Relaxed point defects in Mg2TeSe (R3m)

Each is one defect in a periodic cell, named by the atoms that it adds and removes. Nearby atoms may have rearranged, and its site needn't be the most stable one. Unless it was free, the lattice is the bulk crystal's, which may come from another functional.

As in place of one Se atom (AsMg48Se23Te24, charge -1), relaxed in r2SCAN+rVV10:
96
Lattice="4.3679 -12.609 -7.1566 8.7358 -10.0872 7.1566 -10.9197 -11.3481 0" pbc="T T T"
Mg 4.37 -12.607 -7.06
Se -2.156 -23.964 -4.575
Se -0.005 -20.183 -4.579
Se -4.358 -20.148 -4.575
Se -2.184 -16.382 -4.575
Se 2.167 -16.41 -4.567
Se 6.568 -16.407 -4.566
Se -0.025 -12.609 -4.566
As 4.368 -12.609 -4.56
Se 2.18 -8.802 -4.566
Mg -4.44 -25.175 -3.868
Mg -6.549 -21.519 -3.871
Mg -2.202 -21.448 -3.854
Mg 2.256 -13.826 -3.863
Mg 0.007 -25.21 -3.845
Mg 2.188 -21.428 -3.844
Mg -4.365 -17.651 -3.844
Mg 0 -17.658 -3.844
Mg 4.369 -17.63 -3.843
Mg -2.188 -13.859 -3.836
Mg 0.02 -10.092 -3.841
Te 0.009 -25.225 -1.057
Te 4.377 -25.218 -1.052
Te -2.19 -21.438 -1.063
Te 2.189 -21.433 -1.058
Te 10.93 -21.443 -1.088
Te -0.005 -17.653 -1.055
Te -4.374 -17.64 -1.055
Te 4.379 -17.644 -1.052
Te -4.371 -10.087 -1.051
Te 0.011 -10.08 -1.05
Te 2.189 -29.009 -1.044
Te 6.565 -21.436 -1.047
Te 8.755 -17.663 -1.044
Te -6.563 -13.861 -1.05
Te -2.191 -13.866 -1.046
Te 2.163 -13.88 -1.033
Te 6.581 -13.885 -1.041
Te 4.367 -10.053 -1.046
Te -2.183 -6.293 -1.046
Te 2.182 -6.279 -1.045
Mg 4.371 -30.287 0.023
Mg 2.191 -26.485 0.015
Mg 6.566 -26.477 0.016
Mg -0.004 -22.697 -0.004
Mg 4.375 -22.692 0.013
Mg 8.766 -22.686 0.033
Mg -2.193 -18.916 0.001
Mg 2.192 -18.903 0
Mg 6.559 -18.909 0.016
Mg 10.932 -18.947 0.033
Mg -4.38 -15.121 0.019
Mg -0.006 -15.131 0.028
Mg 4.373 -15.107 0.006
Mg 8.745 -15.141 0.024
Mg 2.206 -11.351 0.005
Mg 6.532 -11.356 -0.007
Mg -6.577 -11.333 0.022
Mg -2.177 -11.338 0.009
Mg -4.365 -7.562 0.012
Mg 0.004 -7.558 0.014
Mg 4.359 -7.551 0.023
Mg -2.16 -3.761 0.032
Mg 2.158 -3.754 0.033
Se 2.184 -26.47 2.581
Se -0.002 -22.691 2.56
Se 4.356 -22.69 2.58
Se -2.186 -18.911 2.565
Se 2.195 -18.904 2.565
Se 6.558 -18.911 2.584
Se -4.364 -15.131 2.585
Se -0.005 -15.135 2.596
Se 4.375 -15.127 2.583
Se 8.741 -15.134 2.586
Se -2.167 -11.344 2.577
Se 2.192 -11.342 2.583
Se 6.551 -11.347 2.564
Se 0.004 -7.559 2.582
Se 4.366 -7.557 2.584
Mg -0.001 -27.741 3.325
Mg -2.188 -23.958 3.307
Mg 2.172 -23.951 3.324
Mg -4.374 -20.175 3.308
Mg 0.006 -20.167 3.304
Mg 4.373 -20.167 3.322
Mg -6.556 -16.389 3.327
Mg -2.188 -16.398 3.33
Mg 2.192 -16.386 3.32
Mg 6.558 -16.388 3.326
Mg 0.013 -12.606 3.317
Mg 4.377 -12.604 3.325
Mg 2.188 -8.82 3.324
Te -0.008 -20.177 6.066
Te 2.183 -16.391 6.104
Te 4.38 -12.603 6.109
Te 8.734 -12.596 6.068

As in place of one Se atom (AsMg48Se23Te24, atomic moments summing to 0.5 μB), relaxed in r2SCAN+rVV10:
96
Lattice="4.3679 -12.609 -7.1566 8.7358 -10.0872 7.1566 -10.9197 -11.3481 0" pbc="T T T"
Mg -6.542 -23.95 -7.145
Se -2.138 -23.962 -4.574
Se -0.004 -20.189 -4.577
Se -4.347 -20.137 -4.574
Se -2.191 -16.383 -4.575
Se 2.154 -16.438 -4.58
Se 6.572 -16.443 -4.576
Se -0.052 -12.607 -4.582
Se 2.154 -8.784 -4.579
As 4.358 -12.616 -4.439
Mg -4.328 -25.252 -3.906
Mg -6.559 -21.388 -3.902
Mg 2.131 -13.901 -3.894
Mg 0.028 -25.224 -3.833
Mg -2.188 -21.442 -3.836
Mg 2.184 -21.439 -3.837
Mg -0.024 -17.674 -3.835
Mg 4.36 -17.658 -3.843
Mg -4.371 -17.631 -3.829
Mg -2.214 -13.866 -3.836
Mg -0.007 -10.087 -3.847
Te 2.189 -28.999 -1.053
Te 4.368 -25.216 -1.06
Te 2.176 -21.435 -1.051
Te 6.543 -21.429 -1.072
Te 4.358 -17.656 -1.055
Te 8.727 -17.646 -1.058
Te -6.555 -13.871 -1.051
Te -2.19 -13.874 -1.052
Te 2.178 -13.873 -1.086
Te 6.544 -13.867 -1.089
Te -4.359 -10.084 -1.064
Te -0.001 -10.089 -1.063
Te 4.367 -10.099 -1.085
Te -2.181 -6.312 -1.069
Te 2.183 -6.311 -1.059
Te -0.002 -25.216 -1.047
Te -2.187 -21.434 -1.05
Te 10.91 -21.43 -1.017
Te -4.369 -17.653 -1.043
Te -0.008 -17.657 -1.049
Te -0.004 -2.527 -1.019
Mg 4.383 -30.231 0.026
Mg 2.183 -26.473 0.021
Mg 6.552 -26.473 0.016
Mg -0.008 -22.692 0.024
Mg 4.363 -22.693 0.011
Mg 8.704 -22.7 0.02
Mg -2.186 -18.919 0.027
Mg 2.177 -18.914 0.018
Mg 6.544 -18.911 0.009
Mg 10.91 -18.884 0.023
Mg -4.369 -15.132 0.026
Mg 0.003 -15.13 0.005
Mg 4.361 -15.125 -0.011
Mg 8.724 -15.119 0.01
Mg -6.523 -11.353 0.027
Mg 2.185 -11.356 -0.011
Mg 6.546 -11.352 0.001
Mg -2.179 -11.35 0.013
Mg -4.365 -7.566 0.015
Mg -0.002 -7.572 0.011
Mg 4.367 -7.584 0.008
Mg -2.204 -3.804 0.021
Mg 2.197 -3.804 0.025
Se 2.178 -26.466 2.587
Se -0.011 -22.688 2.594
Se 4.346 -22.69 2.577
Se -2.184 -18.916 2.596
Se 2.178 -18.913 2.587
Se 6.546 -18.91 2.573
Se -4.358 -15.137 2.591
Se 0.008 -15.13 2.573
Se 4.368 -15.126 2.557
Se 8.717 -15.107 2.581
Se -2.165 -11.35 2.579
Se 2.192 -11.351 2.558
Se 6.545 -11.35 2.575
Se -0.002 -7.571 2.576
Se 4.378 -7.592 2.58
Mg -0.016 -27.714 3.316
Mg -2.194 -23.943 3.332
Mg 2.171 -23.949 3.323
Mg -4.361 -20.186 3.331
Mg -0.002 -20.172 3.334
Mg 4.366 -20.17 3.313
Mg -6.534 -16.417 3.316
Mg -2.172 -16.391 3.319
Mg 2.191 -16.387 3.308
Mg 6.543 -16.39 3.307
Mg 0.015 -12.609 3.311
Mg 4.364 -12.612 3.309
Mg 2.18 -8.834 3.306
Te 0.015 -20.164 6.138
Te 2.198 -16.383 6.09
Te 4.37 -12.606 6.092

Tl in place of one Mg atom (Mg23Se12Te12Tl, charge +1), loosely relaxed in r2SCAN+rVV10:
48
Lattice="-8.7358 2.5218 -7.1566 -2.1839 -8.8263 -7.1566 -10.9197 1.2609 7.1566" pbc="T T T"
Se -10.916 -6.325 -11.758
Mg -10.912 -3.787 -10.997
Te -4.471 -7.463 -8.229
Te -15.286 -3.77 -8.196
Te -10.905 -3.819 -8.216
Te -6.553 -3.804 -8.218
Te -8.683 -0.171 -8.232
Mg -17.429 -5.073 -7.114
Mg -8.728 -5.062 -7.121
Mg -13.105 -5.046 -7.142
Mg -15.25 -1.252 -7.124
Mg -10.942 -1.324 -7.098
Se -8.719 -5.054 -4.566
Se -17.472 -5.046 -4.565
Se -13.096 -5.047 -4.57
Se -19.646 -1.283 -4.568
Se -15.267 -1.261 -4.563
Se -10.9 -1.28 -4.553
Se -13.096 2.522 -4.551
Se -4.354 -5.04 -4.537
Se -6.527 -1.283 -4.538
Mg -15.277 -6.299 -3.892
Mg -10.909 -6.312 -3.906
Mg -17.443 -2.519 -3.853
Mg -6.541 -6.31 -3.818
Mg -13.093 -2.525 -3.832
Mg -8.72 -2.541 -3.821
Mg -4.337 -2.524 -3.798
Mg -10.931 1.236 -3.834
Mg -6.531 1.237 -3.839
Mg -15.275 1.253 -3.829
Te -10.851 -6.278 -1.087
Te -10.897 1.264 -1.056
Te -6.56 1.258 -1.059
Te -13.084 -2.514 -1.047
Te -8.713 -2.547 -1.042
Te -4.315 -2.51 -1.025
Te -15.261 1.257 -1.046
Mg -10.915 -3.749 0.04
Mg -13.067 0.01 0.028
Mg -8.73 -0.02 0.014
Mg -15.256 -3.689 0.082
Mg -17.358 -0.049 0.08
Mg -4.416 -0.015 0.06
Se -13.078 0 2.604
Se -8.723 -0.011 2.585
Mg -10.898 -1.276 3.26
Tl -10.967 1.22 6.976

Tl in place of one Mg atom (Mg23Se12Te12Tl, charge -1), relaxed in r2SCAN+rVV10:
48
Lattice="-8.7358 2.5218 -7.1566 -2.1839 -8.8263 -7.1566 -10.9197 1.2609 7.1566" pbc="T T T"
Se -10.979 -6.342 -11.718
Mg -10.879 -3.861 -10.919
Te -15.34 -3.785 -8.254
Te -6.466 -3.739 -8.308
Te -4.414 -7.578 -8.162
Te -8.765 -0.043 -8.158
Te -10.94 -3.837 -8.119
Mg -17.559 -5.009 -7.167
Mg -8.615 -4.976 -7.157
Mg -13.218 -5.02 -7.071
Mg -10.945 -1.293 -7.096
Mg -8.73 2.52 -7.148
Se -8.135 -4.699 -4.714
Se -17.585 -5.008 -4.591
Se -4.206 -5.044 -4.571
Se -13.549 -4.873 -4.582
Se -19.678 -1.38 -4.588
Se -15.239 -1.236 -4.633
Se -6.465 -1.127 -4.57
Se -10.92 -1.271 -4.536
Se -13.112 2.522 -4.536
Tl -10.812 -6.243 -4.419
Mg -6.379 -6.281 -3.852
Mg -17.408 -2.488 -3.91
Mg -8.625 -2.387 -3.852
Mg -15.468 -6.308 -3.795
Mg -13.146 -2.498 -3.801
Mg -4.379 -2.534 -3.837
Mg -15.286 1.208 -3.802
Mg -10.96 1.236 -3.783
Mg -6.596 1.33 -3.764
Te -10.975 -6.34 -1.172
Te -8.759 -2.571 -1.099
Te -4.363 -2.521 -1.051
Te -13.079 -2.503 -1.02
Te -15.257 1.268 -1.021
Te -10.904 1.271 -0.99
Te -6.607 1.268 -0.964
Mg -10.93 -3.88 -0.008
Mg -15.264 -3.778 0.021
Mg -6.557 -3.789 -0.03
Mg -17.448 0.008 0.023
Mg -8.773 -0.113 0.084
Mg -13.088 0.006 0.073
Mg -4.406 -0.01 0.06
Se -8.807 -0.471 2.574
Se -13.122 -0.014 2.632
Mg -11.007 -1.417 3.364

Tl in place of one Mg atom (Mg47Se24Te24Tl, atomic moments summing to 0.7 μB), relaxed in r2SCAN+rVV10:
96
Lattice="4.3679 -12.609 -7.1566 8.7358 -10.0872 7.1566 -10.9197 -11.3481 0" pbc="T T T"
Se -2.21 -23.957 -4.587
Se -4.381 -20.186 -4.576
Se 0.005 -20.167 -4.59
Se 2.194 -16.39 -4.559
Se 6.551 -16.39 -4.591
Se 0.011 -12.61 -4.553
Se 4.358 -12.616 -4.592
Se 2.185 -8.832 -4.587
Se -2.202 -16.41 -4.537
Mg -2.18 -21.432 -3.875
Mg 2.18 -21.434 -3.855
Mg 4.373 -17.645 -3.854
Mg -4.382 -25.223 -3.847
Mg -0.041 -25.223 -3.841
Mg -6.562 -21.448 -3.842
Mg -4.385 -17.672 -3.822
Mg 0.006 -17.653 -3.841
Mg -2.17 -13.879 -3.831
Mg 2.187 -13.874 -3.829
Mg 0.011 -10.095 -3.849
Te 2.176 -29.007 -1.057
Te -0.015 -25.225 -1.057
Te 4.357 -25.23 -1.054
Te 6.564 -21.45 -1.065
Te -2.15 -21.421 -1.107
Te 2.201 -21.449 -1.073
Te 10.913 -21.448 -1.077
Te 4.377 -17.694 -1.093
Te 8.731 -17.658 -1.063
Te 0.018 -17.645 -1.057
Te -6.554 -13.877 -1.06
Te 6.537 -13.877 -1.058
Te -4.381 -10.087 -1.062
Te -0.036 -10.072 -1.089
Te 4.355 -10.1 -1.054
Te -2.19 -6.299 -1.064
Te 2.18 -6.311 -1.059
Te -4.37 -17.664 -1.042
Te -2.179 -13.873 -1.045
Te 2.193 -13.868 -1.045
Mg -4.335 -22.68 -0.051
Mg 4.353 -30.277 0.018
Mg 2.167 -26.487 0.021
Mg 0.013 -22.697 -0.002
Mg 4.379 -22.704 0.013
Mg 8.742 -22.655 0.048
Mg -2.167 -18.911 0.003
Mg 2.191 -18.93 0.009
Mg 6.555 -18.927 0.01
Mg 10.912 -18.927 0.006
Mg 4.363 -15.183 -0.025
Mg -4.37 -15.134 0.015
Mg 0.008 -15.128 0.025
Mg 8.723 -15.137 0.011
Mg -6.561 -11.353 0.007
Mg -2.199 -11.347 0.013
Mg 2.137 -11.332 -0.025
Mg -4.368 -7.565 0.006
Mg -0.006 -7.565 0.007
Mg 4.361 -7.576 0.013
Mg -2.137 -3.806 0.043
Mg 2.177 -3.785 0.002
Mg -0.012 -0.011 0
Mg 6.493 -26.519 0.063
Se 4.364 -15.409 2.513
Se 1.941 -11.216 2.513
Se 6.797 -11.211 2.49
Se 2.18 -26.491 2.585
Se 0.064 -22.707 2.56
Se 4.395 -22.705 2.577
Se 2.174 -18.972 2.571
Se 6.572 -18.961 2.566
Se -2.144 -18.872 2.567
Se -4.378 -15.132 2.58
Se 0.001 -15.127 2.59
Se 8.737 -15.137 2.576
Se -2.253 -11.345 2.574
Se 4.368 -7.566 2.577
Se -0.03 -7.532 2.562
Mg -0.004 -27.749 3.314
Mg -2.096 -23.96 3.296
Mg 2.222 -23.97 3.314
Mg -0.004 -20.198 3.309
Mg 4.377 -20.186 3.311
Mg -4.321 -20.103 3.298
Mg 2.139 -16.471 3.32
Mg 6.592 -16.46 3.315
Mg -6.559 -16.393 3.309
Mg -2.185 -16.37 3.315
Mg -0.092 -12.608 3.32
Tl 4.364 -12.613 3.306
Mg 2.148 -8.762 3.314
Te -0.011 -20.184 6.093
Te 2.172 -16.404 6.102
Te 8.731 -12.613 6.078
Te 4.36 -12.621 6.297

Si in place of one Te atom (Mg24Se12SiTe11), relaxed in r2SCAN+rVV10:
48
Lattice="-8.7358 2.5218 -7.1566 -2.1839 -8.8263 -7.1566 -10.9197 1.2609 7.1566" pbc="T T T"
Se -10.835 -6.416 -11.559
Mg -10.888 -3.823 -11.001
Te -6.53 -3.973 -8.221
Te -11.011 -3.852 -8.226
Te -15.665 -3.751 -8.211
Te -8.699 -0.209 -8.205
Mg -13.347 -4.96 -7.259
Mg -18.089 -4.922 -7.199
Mg -6.466 -1.44 -7.171
Mg -8.811 -5.114 -7.147
Mg -10.927 -1.356 -7.122
Mg -8.214 2.104 -6.878
Se -13.178 -4.93 -4.715
Se -8.823 -5.074 -4.585
Se -4.367 -5.095 -4.567
Se -17.518 -5.041 -4.614
Se -10.92 -1.278 -4.568
Se -6.533 -1.327 -4.586
Se -19.676 -1.236 -4.57
Se -15.315 -1.214 -4.596
Se -12.991 2.527 -4.567
Mg -15.255 -6.23 -3.911
Mg -17.491 -2.511 -3.858
Mg -15.263 1.302 -3.854
Mg -11.081 -6.281 -3.764
Mg -6.618 -6.286 -3.837
Mg -8.748 -2.568 -3.836
Mg -4.338 -2.559 -3.844
Mg -13.139 -2.477 -3.832
Mg -10.881 1.202 -3.749
Mg -6.455 1.167 -3.704
Si -11.56 -6.053 -1.178
Te -14.491 -6.298 -1.095
Te -8.84 -2.535 -1.053
Te -13.176 -2.283 -1.053
Te -15.364 1.367 -1.051
Te -4.32 -2.52 -1.046
Te -10.858 1.288 -0.988
Te -6.28 1.139 -0.942
Mg -15.167 -3.797 0.02
Mg -11.113 -3.788 0.003
Mg -6.604 -3.73 -0.009
Mg -8.638 -0.014 0.018
Mg -3.941 -0.016 0.043
Mg -13.137 0.194 0.064
Se -13.101 0.045 2.629
Se -8.72 0.023 2.572
Mg -10.887 -1.236 3.313

Si in place of one Te atom (Mg24Se12SiTe11, charge +4), relaxed in r2SCAN+rVV10:
48
Lattice="-8.7358 2.5218 -7.1566 -2.1839 -8.8263 -7.1566 -10.9197 1.2609 7.1566" pbc="T T T"
Se -10.864 -6.278 -11.614
Mg -10.974 -3.738 -10.966
Te -6.505 -3.841 -8.29
Te -15.439 -3.664 -8.284
Te -8.572 -0.04 -8.269
Te -4.172 -7.491 -8.234
Te -10.9 -3.653 -8.189
Mg -8.715 -4.949 -7.175
Mg -13.191 -4.78 -7.178
Mg -4.358 -5.016 -7.067
Mg -15.187 -1.182 -7.135
Mg -17.239 -5.144 -7.003
Mg -6.498 -1.489 -7.002
Mg -11.037 -1.231 -7
Mg -8.987 2.347 -6.91
Se -8.736 -4.966 -4.606
Se -13.166 -4.89 -4.602
Se -19.685 -1.271 -4.585
Se -15.272 -1.206 -4.601
Se -13.015 2.6 -4.579
Mg -10.967 -6.111 -4.477
Se -17.506 -5.018 -4.54
Se -4.383 -5.002 -4.539
Se -6.557 -1.232 -4.509
Se -10.879 -1.135 -4.492
Mg -15.111 1.273 -4.024
Mg -6.566 -6.249 -3.902
Mg -17.441 -2.468 -3.901
Mg -13.069 -2.389 -3.86
Mg -15.28 -6.234 -3.838
Mg -8.75 -2.472 -3.849
Mg -4.403 -2.519 -3.796
Mg -6.53 1.256 -3.725
Mg -10.899 1.353 -3.714
Si -17.483 2.911 -1.737
Te -15.415 1.274 -1.176
Te -8.745 -2.638 -1.059
Te -13.193 -2.414 -1.089
Te -4.296 -2.398 -1.038
Te -6.529 1.292 -0.929
Te -10.966 1.434 -0.916
Mg -8.777 -0.042 -0.35
Mg -4.237 0.119 0.016
Mg -11.019 -3.399 0.109
Mg -13.035 0.019 0.095
Se -13.181 0.075 2.606
Se -8.771 0.092 2.973
Mg -11.12 -1.304 3.241

Si in place of one Te atom (Mg24Se12SiTe11, charge +1, atomic moments summing to 0.4 μB), relaxed in r2SCAN+rVV10:
48
Lattice="-8.7358 2.5218 -7.1566 -2.1839 -8.8263 -7.1566 -10.9197 1.2609 7.1566" pbc="T T T"
Se -10.788 -6.294 -11.706
Mg -10.96 -3.771 -11.002
Te -16.088 -3.689 -8.326
Te -6.598 -3.875 -8.243
Te -11.177 -3.713 -8.225
Te -8.634 0.038 -8.205
Te -4.026 -7.685 -8.116
Mg -8.91 -5.005 -7.3
Mg -4.4 -5.12 -7.168
Mg -6.54 -1.383 -7.152
Mg -10.902 -1.172 -7.163
Mg -21.319 -5.029 -7.089
Mg -13.387 -5.001 -7.148
Mg -17.721 -5.469 -6.768
Se -8.755 -4.898 -4.76
Se -4.425 -5.062 -4.591
Se -13.136 -5.002 -4.603
Se -19.657 -1.306 -4.582
Se -15.31 -1.243 -4.617
Se -10.931 -1.189 -4.605
Se -6.529 -1.249 -4.59
Se -13.079 2.553 -4.589
Se -17.408 -5.14 -4.325
Mg -6.675 -6.255 -4.007
Mg -10.842 -6.172 -3.897
Mg -13.104 -2.472 -3.87
Mg -4.369 -2.542 -3.864
Mg -8.747 -2.445 -3.894
Mg -15.285 1.301 -3.887
Mg -10.868 1.323 -3.889
Mg -17.455 -2.538 -3.844
Mg -15.18 -6.393 -3.734
Mg -6.532 1.2 -3.672
Si -10.149 -6.264 -1.272
Te -13.093 -2.638 -1.08
Te -4.428 -2.552 -1.076
Te -8.855 -2.396 -1.093
Te -15.26 1.108 -1.082
Te -10.984 1.343 -1.09
Te -6.497 1.21 -0.933
Mg -10.894 -3.845 0.017
Mg -6.701 -3.674 -0.011
Mg -13.047 -0.111 0.012
Mg -4.205 -0.017 0.003
Mg -8.798 0.109 0.06
Se -13.075 -0.054 2.579
Se -8.742 0.071 2.618
Mg -10.88 -1.283 3.313

Si in place of one Te atom (Mg24Se12SiTe11, charge +3, atomic moments summing to 0.4 μB), relaxed in r2SCAN+rVV10:
48
Lattice="-8.7358 2.5218 -7.1566 -2.1839 -8.8263 -7.1566 -10.9197 1.2609 7.1566" pbc="T T T"
Mg -10.927 -6.337 -13.998
Se -10.862 -6.293 -11.532
Mg -10.928 -3.756 -10.894
Te -4.17 -7.492 -8.316
Te -15.427 -3.737 -8.263
Te -6.629 -3.8 -8.231
Te -8.541 0.166 -8.168
Te -10.91 -3.737 -8.146
Mg -13.167 -5.014 -7.326
Mg -8.78 -5.091 -7.109
Mg -4.51 -4.97 -7.072
Mg -6.522 -1.331 -7.058
Mg -10.743 -1.196 -7.139
Mg -17.105 -5.416 -7.047
Se -13.223 -5.019 -4.726
Se -17.512 -5.087 -4.596
Se -4.374 -5.082 -4.562
Se -15.29 -1.235 -4.598
Se -10.865 -1.245 -4.584
Se -8.804 -5.069 -4.535
Se -19.641 -1.271 -4.453
Se -6.547 -1.325 -4.517
Se -13.012 2.505 -4.505
Mg -11.04 -6.253 -4.104
Mg -13.083 -2.468 -4.127
Mg -15.33 -6.389 -4.002
Mg -6.59 -6.317 -3.88
Mg -8.746 -2.553 -3.833
Mg -4.375 -2.572 -3.817
Mg -17.418 -2.546 -3.849
Mg -10.87 1.218 -3.752
Mg -6.527 1.161 -3.761
Mg -15.216 1.269 -3.839
Si -12.581 -5.366 -1.457
Te -13.103 -2.769 -1.237
Te -15.182 1.003 -1.058
Te -8.768 -2.592 -1.039
Te -4.257 -2.564 -1.047
Te -10.81 1.195 -0.987
Te -6.39 1.201 -0.991
Mg -6.51 -3.746 0.009
Mg -12.94 -0.064 0.085
Mg -8.605 -0.056 0.075
Mg -4.336 -0.146 0.142
Mg -10.866 -3.682 0.23
Se -13.069 -0.102 2.606
Se -8.676 0.031 2.657
Mg -10.84 -1.245 3.369

Si in place of one Te atom (Mg48Se24SiTe23, charge -2), relaxed in r2SCAN+rVV10:
96
Lattice="4.3679 -12.609 -7.1566 8.7358 -10.0872 7.1566 -10.9197 -11.3481 0" pbc="T T T"
Se -2.182 -23.95 -4.584
Se -4.385 -20.182 -4.572
Se 0.007 -20.159 -4.586
Se -2.214 -16.408 -4.558
Se 2.218 -16.408 -4.565
Se 6.572 -16.396 -4.572
Se -0.002 -12.572 -4.569
Se 4.354 -12.616 -4.596
Se 2.172 -8.809 -4.566
Mg -4.382 -25.215 -3.855
Mg -2.174 -21.414 -3.854
Mg 0.005 -17.606 -3.878
Mg -2.146 -13.886 -3.878
Mg 2.144 -13.89 -3.883
Mg 0.006 -25.208 -3.831
Mg -6.572 -21.449 -3.848
Mg 2.188 -21.421 -3.827
Mg 4.365 -17.654 -3.836
Mg -4.365 -17.648 -3.836
Mg -0.017 -10.091 -3.836
Te -2.178 -21.429 -1.068
Te 0.006 -17.648 -1.059
Te -6.531 -13.867 -1.05
Te -2.174 -13.861 -1.059
Te 2.185 -13.862 -1.078
Te 6.537 -13.86 -1.072
Te 0.007 -10.083 -1.05
Te 4.364 -10.092 -1.064
Te 2.168 -28.991 -1.041
Te 4.367 -25.258 -1.015
Te -0.022 -25.214 -1.047
Te 2.203 -21.439 -1.036
Te 6.598 -21.413 -1.01
Te 10.874 -21.416 -1.03
Te -4.37 -17.66 -1.035
Te 4.37 -17.643 -1.048
Te 8.726 -17.631 -1.041
Te -4.363 -10.062 -1.037
Te -2.141 -6.273 -1.017
Te 2.195 -6.312 -1.036
Te -0.001 -2.569 -1.032
Mg 4.359 -30.269 0.009
Mg 2.18 -26.466 0.023
Mg 6.793 -26.341 -0.036
Mg 8.738 -22.985 -0.041
Mg 0.007 -22.686 0.014
Mg 4.427 -22.724 -0.007
Mg -2.171 -18.91 0.017
Mg 2.19 -18.906 0.021
Mg 6.541 -18.914 0.034
Mg 10.906 -18.92 0.018
Mg -8.733 -15.123 0.012
Mg -4.347 -15.128 0.014
Mg 0.014 -15.122 0.019
Mg 4.352 -15.125 0.031
Mg 8.708 -15.115 0.029
Mg 2.177 -11.355 0.035
Mg -6.551 -11.334 0
Mg -2.177 -11.339 0.019
Mg 6.554 -11.342 0.023
Mg -0.008 -7.567 0.036
Mg 4.368 -7.582 0.036
Mg -4.366 -7.49 -0.015
Mg -2.427 -3.634 -0.036
Se 2.168 -26.478 2.598
Se 0.005 -22.694 2.581
Se 4.379 -22.693 2.579
Se -2.18 -18.909 2.583
Se 2.184 -18.908 2.589
Se 6.545 -18.888 2.602
Se -4.36 -15.127 2.585
Se 0.005 -15.123 2.585
Se 4.36 -15.133 2.566
Se 8.721 -15.116 2.591
Se -2.181 -11.343 2.59
Se 2.174 -11.344 2.569
Se 6.562 -11.339 2.557
Se 0.018 -7.573 2.605
Se 4.372 -7.575 2.597
Mg -0.024 -27.727 3.335
Mg 2.198 -23.947 3.316
Mg 0.004 -20.171 3.332
Mg 4.374 -20.172 3.328
Mg -6.544 -16.406 3.332
Mg -2.166 -16.387 3.333
Mg -2.214 -23.932 3.357
Mg -4.363 -20.208 3.359
Mg 2.212 -16.368 3.369
Mg 6.512 -16.359 3.371
Mg 0.033 -12.592 3.371
Mg 2.19 -8.868 3.377
Mg 4.364 -12.608 3.617
Te -0.028 -20.195 6.114
Te 2.139 -16.37 6.139
Si 4.364 -12.616 6.102
Mg 8.671 -10.124 7.133

Si in place of one Te atom (Mg48Se24SiTe23, charge +2), relaxed in r2SCAN+rVV10:
96
Lattice="4.3679 -12.609 -7.1566 8.7358 -10.0872 7.1566 -10.9197 -11.3481 0" pbc="T T T"
Se -2.177 -23.956 -4.571
Se -0.002 -20.175 -4.566
Se -4.307 -20.146 -4.6
Se 2.162 -16.396 -4.563
Se 6.529 -16.382 -4.617
Se 4.391 -12.6 -4.589
Se 2.234 -8.808 -4.642
Se -2.144 -16.365 -4.352
Se 0.026 -12.608 -4.397
Mg -0.009 -25.225 -3.854
Mg -6.497 -21.408 -3.905
Mg 0.041 -10.012 -3.887
Mg -4.353 -25.214 -3.838
Mg -2.177 -21.45 -3.801
Mg 2.182 -21.415 -3.846
Mg -4.353 -17.677 -3.766
Mg 4.394 -17.644 -3.817
Mg 2.253 -13.87 -3.812
Mg 0.023 -17.71 -3.735
Mg -2.192 -13.826 -3.699
Si 7.321 -24.408 -1.485
Te 4.699 -25.139 -1.283
Te 6.666 -21.755 -1.308
Te -2.246 -6.283 -1.157
Te 2.264 -29.032 -1.086
Te 0.193 -25.224 -1.061
Te 2.208 -21.427 -1.051
Te 8.815 -17.712 -1.12
Te 2.25 -13.986 -1.071
Te -6.557 -13.857 -1.07
Te 6.637 -13.915 -1.054
Te 4.405 -10.082 -1.14
Te -4.416 -10.041 -1.078
Te -0.074 -10.022 -1.147
Te 2.18 -6.283 -1.114
Te 10.794 -21.597 -1.023
Te -2.194 -21.483 -1.017
Te 4.452 -17.777 -1.039
Te -4.355 -17.657 -1.01
Te 0.013 -17.709 -0.979
Te -2.182 -13.838 -0.952
Mg 2.148 -11.359 -0.319
Mg -2.052 -26.504 -0.051
Mg -0.024 -7.528 -0.075
Mg 2.204 -33.979 0.015
Mg 0.065 -30.344 -0.041
Mg 4.51 -30.171 0.002
Mg 2.315 -26.556 0.03
Mg 0.017 -22.699 0.03
Mg 4.357 -22.671 0.012
Mg 6.686 -18.975 -0.014
Mg 0.015 -15.161 0.002
Mg 4.462 -15.192 0.02
Mg -8.75 -15.113 -0.033
Mg -4.391 -15.128 0.027
Mg 6.513 -11.391 0.03
Mg -6.564 -11.346 0.024
Mg -2.229 -11.277 -0.008
Mg 4.354 -7.577 -0.04
Mg -4.389 -7.549 0.034
Mg -2.198 -18.964 0.062
Mg 2.213 -18.922 0.079
Mg -1.832 -3.98 0.128
Mg 6.74 -26.338 0.335
Mg 8.748 -22.896 0.287
Se 2.019 -11.276 2.205
Se 6.565 -18.919 2.517
Se 8.776 -15.125 2.516
Se 4.343 -7.572 2.524
Se -0.057 -7.516 2.494
Se 2.27 -26.449 2.562
Se -0.019 -22.685 2.594
Se 4.402 -22.685 2.556
Se -2.228 -18.94 2.629
Se 2.184 -18.871 2.635
Se -4.386 -15.132 2.586
Se -0.003 -15.142 2.564
Se 4.357 -15.048 2.589
Se 6.426 -11.383 2.613
Se -2.229 -11.303 2.555
Mg -0.048 -12.589 3.028
Mg 2.121 -8.816 3.002
Mg -2.237 -23.955 3.242
Mg -6.575 -16.397 3.249
Mg 6.567 -16.346 3.196
Mg 4.089 -12.471 3.202
Mg 0.047 -27.721 3.26
Mg 2.182 -23.923 3.313
Mg -4.426 -20.207 3.315
Mg -0.012 -20.159 3.339
Mg 4.37 -20.148 3.308
Mg -2.201 -16.398 3.281
Mg 2.201 -16.335 3.332
Te 8.708 -12.536 6.043
Te 0.023 -20.103 6.12
Te 2.3 -16.127 6.147
